Relaxed structures: V9S8

In V9S8, every V atom was replaced by Nb or Ta. Each began in the structure of V9S8, and the atoms and the lattice relaxed within its symmetry.

V9S8 (P1), relaxed in PBEsol (Quantum ESPRESSO):
17
Lattice="6.3033 0.0012 0.0019 1.5852 6.1931 0.0783 1.5721 -0.1779 6.2433" pbc="T T T"
S 3.131 2.242 0.783
S 6.251 2.263 0.772
V 1.547 3.764 1.553
V 4.683 3.793 1.551
S 6.278 5.569 1.638
S 3.108 5.588 1.668
S 4.698 2.897 3.709
S 7.85 2.922 3.711
V 3.138 4.64 3.755
V 6.243 4.658 3.769
S 3.1 0.069 4.424
S 6.261 0.075 4.502
V 3.111 2.188 5.289
V 4.729 4.112 5.779
V 7.822 4.135 5.759
V 1.576 -0.133 6.195
V 4.633 -0.127 6.203

Nb9S8 (P1), relaxed in PBEsol (Quantum ESPRESSO):
17
Lattice="6.6861 0.0022 0.0015 1.6824 6.666 0.0992 1.667 -0.1762 6.7304" pbc="T T T"
S 3.326 2.421 0.878
S 6.629 2.436 0.868
Nb 1.632 4.063 1.697
Nb 4.984 4.102 1.714
S 3.296 6.031 1.795
S 6.662 6.023 1.762
S 4.98 3.115 4.027
S 8.33 3.143 4.023
Nb 3.328 4.993 4.034
Nb 6.622 5.019 4.042
S 3.287 0.081 4.744
S 6.638 0.078 4.84
Nb 3.297 2.319 5.735
Nb 5.019 4.425 6.239
Nb 8.293 4.452 6.217
Nb 1.67 -0.094 6.656
Nb 4.917 -0.083 6.669

Ta9S8 (P1), relaxed in PBEsol (Quantum ESPRESSO):
17
Lattice="6.6208 0.0025 0.0039 1.6663 6.6624 0.0843 1.6531 -0.1915 6.717" pbc="T T T"
S 3.289 2.403 0.895
S 6.571 2.423 0.882
Ta 1.623 4.079 1.695
Ta 4.931 4.108 1.702
S 3.267 6.063 1.821
S 6.595 6.056 1.754
S 4.936 3.064 3.991
S 8.241 3.103 4.008
Ta 3.302 4.968 4.009
Ta 6.556 4.993 4.014
S 3.259 0.087 4.679
S 6.572 0.095 4.839
Ta 3.266 2.287 5.716
Ta 4.974 4.39 6.211
Ta 8.216 4.433 6.197
Ta 1.685 -0.109 6.641
Ta 4.843 -0.093 6.656

Nb9S8 (P1), held on the lattice of V9S8, relaxed in r2SCAN (VASP):
17
Lattice="6.4209 0.003 0.0016 1.6165 6.2542 0.0594 1.601 -0.199 6.305" pbc="T T T"
S 6.346 2.245 0.907
S 3.207 2.24 0.96
Nb 1.561 3.856 1.598
Nb 4.794 3.889 1.612
S 3.162 5.808 1.698
S 6.403 5.824 1.677
S 4.846 2.701 3.727
S 7.93 2.702 3.727
Nb 3.17 4.594 3.753
Nb 6.388 4.629 3.751
S 3.153 0.055 4.288
S 6.376 0.205 4.388
Nb 3.172 2.11 5.377
Nb 4.842 4.103 5.826
Nb 7.946 4.137 5.795
Nb 4.75 -0.056 6.219
Nb 8.004 -0.078 6.199

Nb9S8 (P1), held on the lattice of V9S8, relaxed in PBEsol (Quantum ESPRESSO):
17
Lattice="6.3034 0.0012 0.002 1.5852 6.193 0.0782 1.5722 -0.178 6.2432" pbc="T T T"
S 6.221 2.205 0.939
S 3.154 2.207 0.987
Nb 1.532 3.817 1.601
Nb 4.703 3.859 1.622
S 3.105 5.775 1.692
S 6.287 5.782 1.685
S 4.769 2.664 3.705
S 7.767 2.658 3.703
Nb 3.103 4.564 3.732
Nb 6.278 4.602 3.733
S 3.095 0.081 4.219
S 6.264 0.247 4.294
Nb 3.112 2.1 5.34
Nb 4.756 4.073 5.783
Nb 7.793 4.096 5.758
Nb 7.84 -0.052 6.124
Nb 4.688 -0.025 6.144
